Relaxed point defects in ScNi3As2 (C2/m)

Each is one defect in a periodic cell, named by the atoms that it adds and removes. Nearby atoms may have rearranged, and its site needn't be the most stable one. Unless it was free, the lattice is the bulk crystal's, which may come from another functional.

One interstitial F atom (As24FNi36Sc12), relaxed in r2SCAN with the lattice free:
73
Lattice="-7.6668 5.5936 0.0443 -2.7035 3.7283 8.8526 10.3761 5.602 -8.8997" pbc="T T T"
Ni 7.557 7.48 -8.645
Ni 4.218 9.335 -6.991
As 1.266 9.335 -6.722
Sc 7.096 5.65 -6.256
Ni 2.439 7.505 -5.951
Ni 2.48 11.149 -5.995
Ni 4.959 7.442 -5.429
As 3.587 5.619 -4.794
As 3.594 9.327 -4.796
Ni 1.347 5.63 -4.444
Ni 1.354 9.344 -4.316
As 6.79 7.467 -4.117
As -0.906 9.344 -4.037
Ni 5.395 5.585 -3.468
Ni 5.423 9.354 -3.484
Ni -2.248 7.466 -3.443
Ni 0.241 7.457 -2.941
Ni 0.24 11.239 -2.881
Sc 3.177 3.752 -2.681
Sc 3.177 7.466 -2.665
Sc 3.29 11.142 -2.658
As 1.458 13.052 -2.153
As 1.181 5.598 -1.88
Ni 6.145 7.459 -1.931
As 1.183 9.318 -1.869
Ni -1.269 5.607 -1.764
Ni -1.311 9.33 -1.742
As -2.602 3.732 -1.202
As 4.956 5.597 -1.178
As -2.685 7.469 -1.181
As 4.974 9.317 -1.184
Ni 2.816 5.589 -0.265
Ni -4.825 7.471 -0.261
Ni 2.821 9.319 -0.267
Sc 0.041 0.153 -0.027
Sc 0.043 3.737 -0.015
Sc -0.038 7.456 0
Sc -0.006 11.038 0.008
F -0.024 13.058 -0.032
Ni -2.811 5.601 0.252
Ni 4.699 7.456 0.284
Ni -2.837 9.311 0.291
As 2.702 11.209 1.127
As -4.95 5.592 1.168
As 2.604 7.46 1.189
As -4.976 9.316 1.211
Ni 1.274 5.585 1.749
As -1.173 1.872 1.849
Ni -6.344 7.458 1.775
Ni 1.281 9.339 1.762
As -1.175 5.594 1.866
As -1.2 9.312 1.899
Sc -3.165 3.725 2.654
Sc -3.169 7.442 2.669
Sc -3.268 11.158 2.676
Ni -0.235 3.734 2.927
Ni -0.278 7.457 2.988
Ni -5.388 5.603 3.457
Ni 2.235 7.477 3.459
Ni -5.413 9.322 3.473
As 0.9 5.598 4.051
As -6.753 7.441 4.067
Ni -1.347 1.846 4.296
Ni -1.341 5.565 4.428
As -3.58 5.574 4.782
As -3.598 9.323 4.787
Ni -4.932 7.444 5.381
Ni -2.427 3.687 5.93
Ni -2.42 7.465 5.851
Sc -7.091 9.358 6.206
As -1.495 5.61 6.935
Ni -3.975 5.579 7.082
Ni -7.407 7.465 8.557
